Relaxed crystal structures

BaZnSbF (P4/nmm), relaxed in r2SCAN+rVV10:
{"group": "P4/nmm", "origin": 2, "cell": {"a": 4.428, "c": 9.665}, "sites": [["Ba", "2c", 0.25, 0.25, 0.1495], ["Zn", "2b", 0.75, 0.25, 0.5], ["Sb", "2c", 0.25, 0.25, 0.6668], ["F", "2a", 0.75, 0.25, 0]]}

Ga2SbP (Pna21), relaxed in r2SCAN+rVV10:
{"group": "Pna2_1", "cell": {"a": 7.007, "b": 8.129, "c": 6.699}, "sites": [["P", "4a", 0.0737, 0.1266, 0], ["Sb", "4a", 0.0853, 0.623, 1.0006], ["Ga", "4a", 0.0682, 0.1077, 0.3543], ["Ga", "4a", 0.105, 0.6424, 0.3931]]}

Ga4SbP3 (Pmn21), relaxed in r2SCAN+rVV10:
{"group": "Pmn2_1", "cell": {"a": 7.891, "b": 6.821, "c": 6.51}, "sites": [["Sb", "2a", 0, 0.8353, 0], ["P", "2a", 0, 0.1767, 0.4994], ["P", "4b", 0.252, 0.335, -0.0008], ["Ga", "2a", 0, 0.8421, 0.4012], ["Ga", "2a", 0, 0.1944, 0.8632], ["Ga", "4b", 0.2335, 0.3452, 0.3634]]}

Ga4SbP3 (P63mc), relaxed in r2SCAN+rVV10:
{"group": "P6_3mc", "cell": {"a": 7.892, "c": 6.512}, "sites": [["Sb", "2b", "1/3", "2/3", 0], ["P", "6c", 0.8363, 0.1637, -0.0007], ["Ga", "2b", "1/3", "2/3", 0.4], ["Ga", "6c", 0.8436, 0.1564, 0.3636]]}

Ga4SbAsP2 (Pmn21), relaxed in r2SCAN+rVV10:
{"group": "Pmn2_1", "cell": {"a": 7.958, "b": 6.899, "c": 6.573}, "sites": [["Sb", "2a", 0, 0.8344, 0], ["As", "2a", 0, 0.1739, 0.4998], ["P", "4b", 0.2514, 0.3377, -0.0007], ["Ga", "2a", 0, 0.8311, 0.398], ["Ga", "2a", 0, 0.1932, 0.8729], ["Ga", "4b", 0.2391, 0.3473, 0.3604]]}

Ga4SbAs2P (Pmn21), relaxed in r2SCAN+rVV10:
{"group": "Pmn2_1", "cell": {"a": 8.042, "b": 6.952, "c": 6.634}, "sites": [["Sb", "2a", 0, 0.8364, 0], ["P", "2a", 0, 0.1754, 0.4998], ["As", "4b", 0.252, 0.3326, -0.0001], ["Ga", "2a", 0, 0.8496, 0.3953], ["Ga", "2a", 0, 0.1871, 0.8574], ["Ga", "4b", 0.233, 0.3386, 0.3703]]}

Ga4SbAsP2 (Pc), relaxed in r2SCAN+rVV10:
{"group": "Pn", "cell": {"a": 7.972, "b": 6.883, "c": 6.571, "beta": 90}, "sites": [["Sb", "2a", 0, 0.8354, 0], ["P", "2a", 0.0011, 0.1765, 0.4995], ["As", "2a", 0.2528, 0.3352, -0.0002], ["P", "2a", 0.7489, 0.3315, -0.0006], ["Ga", "2a", 0.0068, 0.8461, 0.3983], ["Ga", "2a", 0.9948, 0.1905, 0.8602], ["Ga", "2a", 0.2339, 0.3482, 0.3735], ["Ga", "2a", 0.7673, 0.3361, 0.3602]]}

Ga4SbAsP2 (I-4), relaxed in r2SCAN+rVV10:
{"group": "I-4", "cell": {"a": 5.658, "c": 11.265}, "sites": [["Sb", "2a", 0, 0, 0], ["P", "2b", 0, 0, 0.5], ["As", "2c", 0, 0.5, 0.25], ["P", "2d", 0, 0.5, 0.75], ["Ga", "8g", 0.2743, 0.2615, 0.1292]]}
